Relaxed point defects in Sr3Sc4O9 (R3)

Each is one defect in a periodic cell, named by the atoms that it adds and removes. Nearby atoms may have rearranged, and its site needn't be the most stable one. Unless it was free, the lattice is the bulk crystal's, which may come from another functional.

One O vacancy (O35Sc16Sr12, charge +2), loosely relaxed in r2SCAN:
63
Lattice="-5.6702 -3.2737 7.8693 0 6.5474 7.8693 -5.6702 3.2737 -7.8693" pbc="T T T"
Sr -5.711 3.295 -3.945
Sr -8.334 1.524 -2.187
O -5.66 1.618 -2.004
O -7.124 4.028 -1.986
O -3.991 3.937 -1.912
Sr -5.802 6.707 -1.779
Sr -2.888 1.525 -1.599
Sc -5.644 3.244 -0.78
Sr -8.433 4.892 -0.002
Sr -2.988 5.049 0.092
O -4.4 7.556 0.495
O -8.152 -0.126 0.581
O -2.388 0.033 0.626
O -10.197 2.092 0.628
O -4.489 2.116 0.641
O -1.607 3.029 0.572
O -5.39 4.817 0.604
O -7.198 2.741 0.66
O -7.353 7.069 0.651
Sc -8.515 1.553 1.649
Sc -5.694 6.502 1.725
Sc -2.805 1.711 1.756
Sc -5.702 3.219 2.162
O -9.043 0.079 3.122
O -4.107 6.861 3.142
O -3.157 0.126 3.272
O -1.292 2.16 3.258
O -9.634 2.808 3.256
O -4.005 2.831 3.27
O -6.144 4.91 3.257
O -6.81 7.703 3.266
O -6.886 1.914 3.359
Sr -5.544 -0.123 3.82
Sr -2.755 4.926 3.942
Sr -8.582 4.998 3.884
Sc -8.604 1.669 4.524
Sc -5.621 6.552 4.621
Sc -2.862 1.667 4.687
Sr -5.628 3.399 5.523
O -4.54 1.009 5.815
O -7.123 5.787 5.811
O -5.998 -1.476 5.911
O -8.201 3.133 5.861
O -2.772 3.276 5.927
O -9.941 5.719 5.895
O -4.265 5.695 5.884
O -1.397 5.699 5.963
Sc -8.452 4.86 7.057
Sc -2.879 4.906 7.155
Sc -5.566 -0.024 7.253
Sr -5.731 6.536 7.841
Sr -11.284 6.477 7.898
O -7.306 3.781 8.519
O -4.388 4.593 8.639
O -5.102 1.556 8.659
Sc -5.658 3.316 9.609
Sc -8.514 4.867 10.026
Sc -5.657 0.088 10.126
Sc -2.813 4.976 10.058
O -6.85 4.399 11.093
O -6.001 1.763 11.201
O -4.094 3.927 11.302
Sc -5.726 3.346 12.586

One O vacancy (O35Sc16Sr12, charge +1, atomic moments summing to 0.4 μB), relaxed in r2SCAN:
63
Lattice="-5.6702 -3.2737 7.8693 0 6.5474 7.8693 -5.6702 3.2737 -7.8693" pbc="T T T"
Sr -5.673 3.305 -3.941
Sr -8.388 1.553 -2.2
O -5.634 1.62 -1.998
O -7.136 4.002 -1.995
O -4.127 4.023 -1.927
Sr -5.746 6.675 -1.768
Sr -2.854 1.578 -1.634
Sc -5.671 3.25 -0.768
Sr -8.472 4.883 -0.017
Sr -2.926 5.014 0.056
O -4.419 7.612 0.525
O -8.147 -0.1 0.617
O -2.393 0.014 0.618
O -4.498 2.116 0.637
O -1.617 2.961 0.605
O -5.357 4.835 0.611
O -10.212 2.135 0.654
O -7.219 2.781 0.664
O -7.368 7.046 0.659
Sc -8.52 1.596 1.695
Sc -5.693 6.517 1.731
Sc -2.818 1.688 1.754
Sc -5.693 3.244 2.157
O -8.987 0.065 3.179
O -1.275 2.113 3.247
O -4.102 6.875 3.157
O -3.202 0.107 3.264
O -6.882 1.979 3.315
O -9.626 2.776 3.253
O -3.997 2.837 3.268
O -6.143 4.926 3.262
O -6.807 7.723 3.266
Sr -5.607 -0.088 3.859
Sr -8.576 4.946 3.895
Sr -2.756 4.922 3.934
Sc -8.551 1.635 4.603
Sc -5.628 6.55 4.629
Sc -2.839 1.66 4.672
Sr -5.654 3.346 5.546
O -4.434 0.967 5.825
O -7.127 5.806 5.828
O -5.846 -1.557 5.925
O -8.314 3.215 5.854
O -2.747 3.272 5.912
O -9.937 5.715 5.894
O -4.273 5.671 5.877
O -1.403 5.704 5.946
Sc -8.466 4.894 7.081
Sc -2.869 4.902 7.144
Sc -5.622 0.023 7.181
Sr -5.725 6.54 7.846
Sr -11.283 6.53 7.885
O -7.321 3.785 8.527
O -5.152 1.57 8.615
O -4.395 4.579 8.619
Sc -5.657 3.306 9.608
Sc -8.509 4.878 10.038
Sc -5.647 0.041 10.086
Sc -2.822 4.961 10.05
O -6.845 4.395 11.111
O -6.005 1.735 11.173
O -4.08 3.861 11.262
Sc -5.705 3.31 12.57

One Sr vacancy (O36Sc16Sr11, charge -2), loosely relaxed in r2SCAN:
63
Lattice="-5.6702 -3.2737 7.8693 0 6.5474 7.8693 -5.6702 3.2737 -7.8693" pbc="T T T"
Sr -5.678 3.271 -3.978
Sr -2.971 1.626 -2.216
Sr -8.447 1.754 -2.189
Sr -5.594 6.438 -2.212
O -5.689 1.648 -2
O -7.069 4.096 -2.001
O -4.259 4.068 -2.001
Sc -5.67 3.272 -0.753
O -8.1 -0.087 0.692
O -2.343 -0.092 0.746
O -10.244 2.083 0.735
O -4.55 2.07 0.664
O -7.275 2.895 0.655
O -1.555 2.865 0.702
O -5.195 4.842 0.658
O -7.379 7.039 0.708
O -4.423 7.825 0.738
Sc -8.518 1.622 1.732
Sc -2.817 1.635 1.735
Sc -5.682 6.556 1.732
Sc -5.672 3.27 2.198
O -6.937 1.986 3.187
O -3.931 2.814 3.192
O -6.15 5.006 3.189
O -8.946 0.05 3.287
O -3.215 0.053 3.335
O -1.247 2.054 3.29
O -9.684 2.758 3.326
O -4.107 7.002 3.332
O -6.825 7.709 3.294
Sr -5.62 0.021 3.949
Sr -8.512 4.857 3.945
Sr -2.881 4.935 3.946
Sc -8.416 1.609 4.689
Sc -2.862 1.725 4.69
Sc -5.737 6.478 4.69
O -5.333 -1.652 5.89
O -7.154 0.514 5.851
O -4.164 0.798 5.942
O -8.578 3.203 5.936
O -2.536 3.371 5.855
O -10.107 5.447 5.891
O -4.276 5.823 5.945
O -7.319 5.929 5.851
O -1.572 6.028 5.893
Sc -5.616 0.001 7.104
Sc -8.536 4.857 7.101
Sc -2.865 4.96 7.107
Sr -8.453 1.601 7.825
Sr -2.832 1.703 7.826
Sr -5.737 6.516 7.825
O -5.174 1.531 8.628
O -7.43 3.717 8.624
O -4.413 4.584 8.633
Sc -5.672 3.275 9.587
Sc -5.674 -0.002 10.058
Sc -8.512 4.913 10.056
Sc -2.83 4.908 10.062
O -6.149 1.696 11.168
O -4.071 3.645 11.163
O -6.799 4.472 11.163
Sc -5.672 3.274 12.554
Sr -5.669 3.274 15.687

One Sc vacancy (O36Sc15Sr12, charge -3), loosely relaxed in r2SCAN:
63
Lattice="-5.6702 -3.2737 7.8693 0 6.5474 7.8693 -5.6702 3.2737 -7.8693" pbc="T T T"
Sr -5.668 3.274 -3.944
Sr -8.889 1.401 -2.368
Sr -2.44 1.424 -2.367
Sr -5.68 7 -2.361
O -5.122 1.686 -2.008
O -7.318 3.599 -2.008
O -4.564 4.543 -2.007
Sc -5.669 3.275 -0.81
Sr -5.589 0.023 -0.038
Sr -8.525 4.836 -0.037
Sr -2.887 4.969 -0.04
O -7.971 -0.083 0.746
O -2.397 -0.05 0.682
O -10.184 2.104 0.683
O -1.607 2.957 0.743
O -7.423 6.952 0.742
O -4.424 7.774 0.683
O -4.568 2.126 0.75
O -7.216 2.902 0.752
O -5.219 4.805 0.751
Sc -8.493 1.638 1.737
Sc -2.837 1.646 1.738
Sc -5.673 6.544 1.736
Sc -5.669 3.276 2.185
O -8.975 0.094 3.282
O -3.329 0.06 3.268
O -6.907 2.044 3.334
O -1.26 1.998 3.278
O -3.981 2.822 3.334
O -9.625 2.851 3.272
O -6.117 4.964 3.334
O -4.055 6.907 3.266
O -6.766 7.731 3.281
Sr -5.705 -0.067 3.918
Sr -2.748 4.92 3.923
Sr -8.548 4.976 3.916
Sc -2.817 1.56 4.687
Sc -8.579 1.661 4.689
Sc -5.608 6.603 4.687
Sr -5.67 3.278 5.509
O -4.467 1.09 5.845
O -8.168 3.33 5.844
O -4.372 5.41 5.845
O -7.325 0.614 5.906
O -2.536 3.17 5.904
O -7.14 6.038 5.907
O -5.616 -1.515 5.981
O -9.84 5.632 5.981
O -1.54 5.717 5.982
Sc -5.738 0.078 7.12
Sc -2.859 4.815 7.119
Sc -8.402 4.936 7.121
O -5.157 1.564 8.636
O -7.406 3.687 8.637
O -4.44 4.574 8.636
Sc -5.666 3.275 9.899
Sc -5.66 -0.003 10.02
Sc -8.509 4.906 10.022
Sc -2.832 4.921 10.019
O -6.119 1.591 11.124
O -3.98 3.72 11.121
O -6.895 4.51 11.123
Sr -5.668 3.274 15.537

One Sc vacancy (O36Sc15Sr12, charge -2, atomic moments summing to 0.9 μB), loosely relaxed in r2SCAN:
63
Lattice="-5.6702 -3.2737 7.8693 0 6.5474 7.8693 -5.6702 3.2737 -7.8693" pbc="T T T"
Sr -5.669 3.277 -3.947
Sr -8.856 1.443 -2.358
Sr -2.48 1.434 -2.358
Sr -5.671 6.945 -2.355
O -5.134 1.681 -2.01
O -7.314 3.61 -2.011
O -4.551 4.53 -2.008
Sc -5.669 3.273 -0.811
Sr -5.59 0.031 -0.035
Sr -8.517 4.834 -0.037
Sr -2.899 4.963 -0.032
O -7.983 -0.08 0.738
O -2.398 -0.057 0.669
O -10.189 2.111 0.673
O -4.561 2.131 0.745
O -7.215 2.891 0.746
O -1.605 2.955 0.742
O -5.23 4.806 0.745
O -7.414 6.96 0.739
O -4.415 7.769 0.668
Sc -8.488 1.639 1.737
Sc -2.84 1.653 1.738
Sc -5.673 6.536 1.737
Sc -5.669 3.276 2.179
O -8.965 0.092 3.287
O -3.318 0.06 3.263
O -6.911 2.045 3.331
O -1.263 2.01 3.285
O -9.631 2.844 3.271
O -3.984 2.812 3.333
O -6.11 4.964 3.335
O -4.06 6.917 3.266
O -6.777 7.721 3.288
Sr -5.696 -0.06 3.916
Sr -2.766 4.915 3.912
Sr -8.541 4.968 3.911
Sc -2.818 1.565 4.689
Sc -8.578 1.659 4.685
Sc -5.613 6.601 4.688
Sr -5.667 3.276 5.495
O -7.311 0.618 5.903
O -4.462 1.086 5.857
O -2.537 3.181 5.903
O -8.173 3.329 5.857
O -4.366 5.418 5.863
O -7.148 6.032 5.906
O -5.619 -1.522 5.982
O -9.852 5.624 5.965
O -1.535 5.723 5.968
Sc -5.736 0.082 7.129
Sc -2.857 4.812 7.125
Sc -8.399 4.939 7.126
O -7.394 3.704 8.637
O -4.43 4.557 8.648
O -5.161 1.564 8.655
Sc -5.671 3.271 9.898
Sc -5.664 -0.014 10.024
Sc -8.521 4.921 10.022
Sc -2.813 4.929 10.021
O -6.128 1.597 11.126
O -3.987 3.724 11.119
O -6.897 4.511 11.115
Sr -5.668 3.273 15.55

One interstitial O atom (O37Sc16Sr12, charge -2), loosely relaxed in r2SCAN:
65
Lattice="-5.6702 -3.2737 7.8693 0 6.5474 7.8693 -5.6702 3.2737 -7.8693" pbc="T T T"
Sr -5.686 3.161 -3.991
Sr -5.64 6.552 -2.369
Sr -2.825 1.503 -2.199
Sr -8.368 1.655 -2.153
O -5.522 1.697 -1.997
O -4.387 4.336 -2.042
O -7.193 3.944 -1.921
Sc -5.629 3.351 -0.755
Sr -5.597 0.02 -0.045
O -1.477 2.532 0.545
O -8.075 -0.031 0.624
O -10.059 2.248 0.599
O -4.444 2.158 0.618
O -2.49 -0.225 0.71
O -7.159 2.973 0.738
O -7.378 6.946 0.711
O -4.465 7.908 0.748
O -5.051 4.86 0.76
Sc -2.791 1.536 1.694
Sc -8.436 1.677 1.706
Sc -5.668 6.569 1.726
Sc -5.569 3.266 2.174
O -8.943 0.12 3.223
O -1.176 1.924 3.191
O -3.863 2.737 3.198
O -6.872 2.069 3.28
O -9.612 2.817 3.25
O -4.184 7.128 3.307
O -5.907 4.912 3.354
O -6.95 7.554 3.358
O -3.06 -0.087 3.508
Sr -2.844 5.011 3.845
Sr -5.635 -0.045 3.862
Sr -8.342 4.839 3.909
Sc -2.784 1.625 4.65
Sc -8.459 1.603 4.654
Sc -5.662 6.553 4.683
O -2.452 3.329 5.703
O -5.211 -1.673 5.785
O -7.25 0.432 5.823
Sr -5.577 3.359 5.757
O -9.967 5.432 5.832
O -4.201 5.69 5.837
O -4.4 1.126 5.855
O -8.16 3.207 5.916
O -7.131 5.824 5.914
O -1.418 5.931 5.94
Sc -5.641 -0.046 7.008
Sc -2.751 4.812 7.063
Sc -8.5 4.879 7.12
Sr -5.651 -3.197 7.805
Sr -8.348 1.527 7.828
Sr -2.994 1.668 7.855
O -4.385 3.815 7.868
O -5.599 1.477 8.51
O -7.498 3.747 8.628
Sc -5.639 3.439 9.458
O -5.047 5.427 9.752
Sc -5.656 -0.032 9.996
Sc -8.518 4.948 10.062
Sc -3.013 4.882 10.075
O -4.086 3.319 10.96
O -6.151 1.487 11.275
O -7.044 4.256 11.366
Sc -5.615 3.181 12.461

One interstitial O atom (O37Sc16Sr12, charge -1, atomic moments summing to 0.9 μB), loosely relaxed in r2SCAN:
65
Lattice="-5.6702 -3.2737 7.8693 0 6.5474 7.8693 -5.6702 3.2737 -7.8693" pbc="T T T"
Sr -5.693 3.2 -4.012
Sr -5.678 6.492 -2.397
Sr -2.859 1.533 -2.259
Sr -8.361 1.672 -2.216
O -5.53 1.706 -2.03
O -4.366 4.336 -2.04
O -7.176 3.979 -1.947
Sc -5.627 3.351 -0.772
Sr -5.689 0.109 -0.08
O -8.095 -0.066 0.642
O -10.083 2.226 0.616
O -4.429 2.157 0.605
O -1.469 2.608 0.581
O -2.405 -0.208 0.732
O -7.163 2.914 0.692
O -5.094 4.845 0.743
O -7.382 6.945 0.719
O -4.459 7.884 0.762
Sc -2.779 1.555 1.694
Sc -8.453 1.654 1.704
Sc -5.659 6.554 1.726
Sc -5.581 3.254 2.167
O -8.953 0.097 3.237
O -6.873 2.018 3.238
O -1.184 2.008 3.238
O -3.878 2.739 3.191
O -9.628 2.817 3.265
O -4.143 7.077 3.329
O -6.905 7.576 3.334
O -5.926 4.898 3.358
O -3.076 -0.068 3.459
Sr -5.616 -0.07 3.833
Sr -8.36 4.831 3.92
Sr -2.859 4.975 3.859
Sc -8.44 1.599 4.644
Sc -2.811 1.633 4.64
Sc -5.664 6.537 4.677
O -5.191 -1.684 5.8
O -7.229 0.409 5.796
O -4.402 1.105 5.836
O -2.548 3.328 5.776
O -10.019 5.342 5.844
O -8.107 3.199 5.909
Sr -5.574 3.355 5.862
O -4.248 5.672 5.895
O -7.174 5.855 5.906
O -1.452 5.947 5.912
Sc -5.634 -0.052 7.001
Sc -8.513 4.85 7.117
Sc -2.73 4.886 7.071
Sr -5.625 -3.21 7.82
Sr -8.383 1.504 7.814
Sr -2.937 1.647 7.843
O -4.389 3.967 8.105
O -5.489 1.513 8.466
O -7.502 3.7 8.64
Sc -5.728 3.302 9.598
O -5.016 5.355 9.627
Sc -5.648 -0.022 9.97
Sc -2.928 4.834 10.058
Sc -8.525 4.932 10.055
O -6.156 1.616 11.129
O -4.055 3.417 11.078
O -6.963 4.312 11.32
Sc -5.596 3.198 12.512

One interstitial Sr atom (O36Sc16Sr13, charge +2), loosely relaxed in r2SCAN:
65
Lattice="-5.6702 -3.2737 7.8693 0 6.5474 7.8693 -5.6702 3.2737 -7.8693" pbc="T T T"
Sr -5.667 3.26 -7.751
Sr -5.674 3.283 -4.076
Sr -8.457 1.628 -2.179
Sr -2.854 1.679 -2.191
Sr -5.709 6.506 -2.18
O -5.374 1.617 -2.104
O -7.254 3.845 -2.099
O -4.386 4.358 -2.099
Sc -5.671 3.271 -0.988
Sr -5.699 0.194 -0.004
Sr -8.315 4.834 0.003
Sr -2.999 4.793 -0.001
O -4.338 2.348 0.459
O -7.143 2.57 0.455
O -5.545 4.886 0.455
O -8.028 -0.248 0.755
O -2.409 -0.03 0.764
O -10.172 2.098 0.765
O -1.452 3.009 0.768
O -7.536 7.073 0.756
O -4.427 7.73 0.751
Sc -8.455 1.512 1.722
Sc -2.761 1.748 1.723
Sc -5.8 6.553 1.719
Sc -5.675 3.267 1.81
O -6.815 1.926 3.076
O -3.944 2.953 3.079
O -6.275 4.932 3.069
O -8.902 -0.007 3.319
O -3.316 0.179 3.314
O -1.229 2.124 3.327
O -9.529 2.775 3.314
O -4.165 6.845 3.305
O -6.883 7.709 3.315
Sr -5.68 -0.151 3.927
Sr -8.64 4.992 3.919
Sr -2.695 4.97 3.924
Sr -5.68 3.286 4.638
Sc -8.455 1.61 4.664
Sc -2.85 1.69 4.667
Sc -5.714 6.517 4.66
O -7.211 0.516 5.906
O -4.506 1.274 5.917
O -7.977 3.251 5.914
O -2.531 3.316 5.909
O -4.529 5.287 5.915
O -7.282 5.973 5.895
O -5.312 -1.607 6.016
O -10.072 5.397 6.011
O -1.624 6.017 6.015
Sc -8.512 4.864 7.148
Sc -5.634 0.005 7.157
Sc -2.867 4.941 7.156
Sr -5.658 3.26 7.262
O -4.985 1.633 8.831
O -7.417 3.511 8.819
O -4.582 4.677 8.82
Sc -5.548 0.008 10.112
Sc -5.667 3.276 10.062
Sc -8.561 4.793 10.105
Sc -2.899 5.017 10.109
O -5.905 1.658 11.406
O -4.149 3.879 11.405
O -6.951 4.286 11.404
Sc -5.67 3.272 12.819

One interstitial Sr atom (O36Sc16Sr13, charge +1, atomic moments summing to 0.8 μB), loosely relaxed in r2SCAN:
65
Lattice="-5.6702 -3.2737 7.8693 0 6.5474 7.8693 -5.6702 3.2737 -7.8693" pbc="T T T"
Sr -5.661 3.266 -7.782
Sr -5.679 3.278 -4.065
Sr -8.463 1.628 -2.181
Sr -2.852 1.671 -2.191
Sr -5.7 6.513 -2.186
O -5.372 1.616 -2.103
O -7.255 3.841 -2.1
O -4.389 4.36 -2.1
Sc -5.671 3.271 -0.964
Sr -5.704 0.197 -0.011
Sr -8.315 4.835 -0.008
Sr -2.997 4.789 -0.012
O -4.317 2.348 0.449
O -7.15 2.559 0.447
O -5.553 4.9 0.447
O -8.025 -0.247 0.758
O -2.386 -0.024 0.766
O -10.17 2.088 0.761
O -1.453 3.016 0.768
O -7.548 7.062 0.763
O -4.448 7.743 0.754
Sc -8.454 1.513 1.724
Sc -2.757 1.747 1.725
Sc -5.804 6.553 1.724
Sc -5.673 3.268 1.828
O -6.823 1.905 3.08
O -3.924 2.95 3.087
O -6.281 4.946 3.079
O -8.92 -0.007 3.319
O -3.317 0.181 3.314
O -1.219 2.113 3.324
O -9.521 2.78 3.309
O -4.168 6.84 3.304
O -6.883 7.715 3.321
Sr -5.675 -0.157 3.932
Sr -8.642 4.993 3.929
Sr -2.694 4.974 3.934
Sr -5.68 3.275 4.638
Sc -8.455 1.606 4.659
Sc -2.845 1.694 4.663
Sc -5.718 6.511 4.659
O -7.216 0.51 5.903
O -4.5 1.269 5.912
O -7.991 3.251 5.91
O -2.515 3.315 5.908
O -4.522 5.292 5.913
O -7.284 5.979 5.901
O -5.317 -1.602 6.011
O -10.067 5.404 6.01
O -1.623 6.011 6.012
Sc -5.63 0.012 7.161
Sc -8.512 4.86 7.157
Sc -2.868 4.941 7.164
Sr -5.661 3.272 7.29
O -4.974 1.608 8.82
O -7.453 3.515 8.811
O -4.57 4.711 8.818
Sc -5.669 3.276 10.047
Sc -5.546 0.01 10.109
Sc -8.564 4.792 10.106
Sc -2.903 5.016 10.11
O -5.903 1.63 11.419
O -4.128 3.891 11.418
O -6.979 4.299 11.417
Sc -5.67 3.273 12.777

One interstitial Sc atom (O36Sc17Sr12, charge +3), relaxed in r2SCAN:
65
Lattice="-5.6702 -3.2737 7.8693 0 6.5474 7.8693 -5.6702 3.2737 -7.8693" pbc="T T T"
Sr -5.891 3.255 -4.112
Sr -2.874 1.478 -2.165
O -5.432 1.707 -2.156
Sr -5.838 6.63 -2.223
O -4.508 4.562 -2.129
Sr -8.416 1.535 -2.048
O -7.382 3.861 -2.026
Sc -5.689 3.337 -1.031
Sr -2.918 4.806 -0.089
Sr -11.137 0.06 0.029
Sr -5.721 0.268 0.017
Sr -8.403 4.793 0.057
O -4.253 2.343 0.437
O -10.064 2.328 0.534
O -7.07 2.571 0.463
O -5.482 4.858 0.54
O -8.238 -0.159 0.577
O -4.451 7.658 0.635
O -1.426 2.956 0.7
O -2.156 -0.058 0.846
O -7.552 6.961 0.816
Sc -8.517 1.587 1.62
Sc -2.697 1.702 1.727
Sc -5.743 6.536 1.706
Sc -5.571 3.25 1.764
O -6.795 1.781 3.028
O -9.122 0.034 3.141
O -9.472 2.843 3.137
O -4.08 2.818 3.19
O -4.173 6.804 3.199
O -3.194 0.121 3.344
O -1.29 2.242 3.336
O -6.087 4.655 3.34
O -6.901 7.516 3.357
Sr -5.615 -0.301 3.79
Sr -2.77 4.913 3.947
Sr -8.508 5.009 3.859
Sc -5.946 2.843 4.395
Sc -8.601 1.501 4.555
Sc -2.956 1.713 4.675
Sc -5.637 6.473 4.686
O -4.855 1.475 5.596
O -7.638 3.171 5.587
O -7.409 0.356 5.789
O -5.301 -1.585 5.895
O -9.934 5.392 5.852
O -2.73 3.301 6.007
O -4.239 5.697 6.02
O -1.401 5.832 6.019
O -7.104 5.883 5.973
Sr -5.43 3.607 6.942
Sc -5.739 0.081 7.003
Sc -8.437 4.825 7.084
Sc -2.72 4.996 7.249
O -5.16 1.726 8.567
O -7.384 3.68 8.576
O -4.552 4.791 8.815
Sc -5.724 3.293 9.853
Sc -5.562 0.08 10
Sc -8.623 4.819 10.02
Sc -2.864 4.942 10.139
O -5.961 1.688 11.238
O -4.176 3.835 11.288
O -7.019 4.255 11.289
Sc -5.614 3.244 12.679

One interstitial Sc atom (O36Sc17Sr12, charge +2, atomic moments summing to 0.8 μB), loosely relaxed in r2SCAN:
65
Lattice="-5.6702 -3.2737 7.8693 0 6.5474 7.8693 -5.6702 3.2737 -7.8693" pbc="T T T"
Sr -5.87 3.267 -4.079
Sr -2.901 1.494 -2.155
O -5.443 1.696 -2.153
Sr -5.827 6.596 -2.218
O -4.481 4.533 -2.138
Sr -8.393 1.56 -2.013
O -7.36 3.885 -2.034
Sc -5.674 3.327 -0.98
Sr -2.938 4.8 -0.085
Sr -11.137 0.036 0.038
Sr -5.729 0.249 0.013
Sr -8.388 4.799 0.047
O -4.238 2.33 0.397
O -7.11 2.522 0.401
O -5.521 4.866 0.507
O -8.256 -0.175 0.573
O -10.085 2.307 0.553
O -4.445 7.627 0.633
O -1.431 2.978 0.708
O -2.164 -0.055 0.843
O -7.556 6.967 0.82
Sc -8.511 1.575 1.624
Sc -2.709 1.719 1.72
Sc -5.753 6.499 1.716
Sc -5.619 3.211 1.805
O -6.817 1.761 3.011
O -9.12 0.027 3.145
O -9.47 2.849 3.143
O -4.021 2.832 3.166
O -4.166 6.814 3.21
O -3.206 0.128 3.342
O -1.258 2.236 3.334
O -6.111 4.749 3.294
O -6.909 7.549 3.361
Sr -5.623 -0.279 3.815
Sr -2.763 4.922 3.948
Sr -8.515 5.015 3.862
Sc -5.879 2.914 4.341
Sc -8.557 1.527 4.556
Sc -2.952 1.714 4.669
Sc -5.65 6.477 4.676
O -4.816 1.446 5.624
O -7.678 3.194 5.615
O -7.391 0.35 5.797
O -5.284 -1.592 5.907
O -9.952 5.38 5.857
O -2.711 3.313 5.999
O -4.255 5.685 6.02
O -7.122 5.893 5.967
O -1.417 5.854 6.021
Sr -5.459 3.557 6.915
Sc -5.727 0.076 7.014
Sc -8.442 4.803 7.073
Sc -2.736 4.996 7.25
O -5.141 1.724 8.579
O -7.38 3.671 8.582
O -4.549 4.779 8.798
Sc -5.716 3.299 9.846
Sc -5.559 0.076 10.009
Sc -8.625 4.82 10.018
Sc -2.863 4.952 10.142
O -5.965 1.694 11.241
O -4.178 3.836 11.286
O -7.011 4.268 11.287
Sc -5.618 3.249 12.683

O in place of one Sr atom (O37Sc16Sr11, charge -2), loosely relaxed in r2SCAN:
64
Lattice="-5.6702 -3.2737 7.8693 0 6.5474 7.8693 -5.6702 3.2737 -7.8693" pbc="T T T"
Sr -5.727 3.331 -3.929
Sr -2.91 1.633 -2.248
O -5.597 1.689 -2.022
O -4.238 4.121 -1.978
Sr -5.635 6.462 -1.958
O -7.027 4.148 -1.91
Sr -8.455 1.791 -1.802
Sc -5.601 3.269 -0.74
Sr -5.678 9.736 0.024
Sr -8.442 4.994 0.075
O -7.268 2.641 0.479
O -7.21 7.171 0.559
O -8.157 -0.136 0.718
O -4.552 2.014 0.717
O -5.078 4.756 0.705
O -4.358 7.689 0.715
O -2.346 -0.056 0.799
O -10.269 2.048 0.776
O -1.557 2.93 0.784
Sc -5.663 6.511 1.723
Sc -8.539 1.567 1.761
Sc -2.799 1.656 1.796
Sc -5.692 3.133 2.144
O -7.128 4.852 2.255
O -6.928 1.859 3.139
O -6.734 7.661 3.228
O -9.009 0.002 3.313
O -9.649 2.735 3.344
O -3.99 2.747 3.257
O -4.092 6.88 3.307
O -3.119 0.049 3.4
O -1.273 2.125 3.361
O -6.104 4.877 3.357
Sr -5.542 -0.007 4.024
Sr -2.838 4.871 3.975
Sr -8.654 4.898 4.083
Sc -8.413 1.611 4.705
Sc -2.858 1.712 4.778
Sc -5.724 6.571 4.753
O -7.131 0.526 5.879
O -2.579 3.368 5.904
O -7.308 6.005 5.904
O -1.581 6.034 5.918
O -5.363 -1.651 5.985
O -4.123 0.766 6.05
O -8.519 3.219 5.952
O -10.123 5.465 5.987
O -4.297 5.826 5.966
Sc -8.494 4.856 7.143
Sc -2.866 4.977 7.135
Sc -5.626 0.009 7.18
Sr -8.396 1.651 7.851
Sr -5.743 6.498 7.892
O -5.124 1.534 8.7
O -7.344 3.758 8.656
O -4.342 4.57 8.674
Sc -5.619 3.279 9.654
Sc -5.651 0.01 10.133
Sc -8.511 4.871 10.095
Sc -2.781 4.93 10.115
O -6.086 1.727 11.22
O -4.089 3.722 11.213
O -6.826 4.487 11.25
Sc -5.669 3.304 12.626

O in place of one Sr atom (O37Sc16Sr11, charge -4), loosely relaxed in r2SCAN:
64
Lattice="-5.6702 -3.2737 7.8693 0 6.5474 7.8693 -5.6702 3.2737 -7.8693" pbc="T T T"
Sr -5.742 3.239 -3.93
Sr -5.639 6.425 -2.079
Sr -3.012 1.631 -2.026
O -5.731 1.719 -2.028
O -4.268 4.095 -2.001
O -7.033 4.208 -1.854
Sr -8.402 1.778 -1.807
Sc -5.617 3.235 -0.685
Sr -5.571 9.677 0.047
O -7.202 2.422 0.408
O -4.398 1.917 0.525
O -7.165 7.145 0.461
O -8.387 -0.089 0.632
O -10.295 2.127 0.785
O -1.585 2.906 0.763
O -4.96 4.643 0.752
O -4.336 7.535 0.818
O -2.198 -0.116 0.909
Sc -8.57 1.64 1.741
Sc -5.832 6.295 1.713
Sc -2.805 1.628 1.757
O -7.344 4.749 1.927
Sc -5.785 3.354 2.284
O -9.048 0.142 3.207
O -7.004 1.971 3.191
O -4.034 2.521 3.231
O -6.729 7.517 3.215
O -1.266 2.109 3.367
O -9.75 2.826 3.405
O -3.039 -0.097 3.523
O -5.435 4.941 3.526
O -3.883 7.216 3.665
Sr -5.519 0.132 4.019
Sr -8.421 4.872 3.995
Sr -3.018 4.885 3.995
Sc -8.467 1.604 4.693
Sc -2.835 1.692 4.768
Sc -5.639 6.52 4.773
O -7.153 0.515 5.859
O -2.655 3.413 5.852
O -10.158 5.4 5.933
O -7.285 5.95 5.923
O -1.572 6.085 5.927
O -5.314 -1.678 5.969
O -4.167 0.773 6.022
O -8.516 3.191 5.954
O -4.278 5.946 6.164
Sc -8.536 4.837 7.124
Sc -5.647 -0.021 7.156
Sc -2.816 5.018 7.161
Sr -8.348 1.693 7.863
Sr -2.93 1.834 7.885
Sr -5.844 6.514 7.932
O -5.289 1.566 8.629
O -7.314 3.875 8.606
O -4.289 4.564 8.691
Sc -5.642 3.332 9.647
Sc -5.709 0.065 10.129
Sc -8.517 4.926 10.128
Sc -2.765 4.868 10.16
O -6.276 1.796 11.14
O -6.659 4.647 11.112
O -4.06 3.58 11.183
Sc -5.675 3.308 12.588
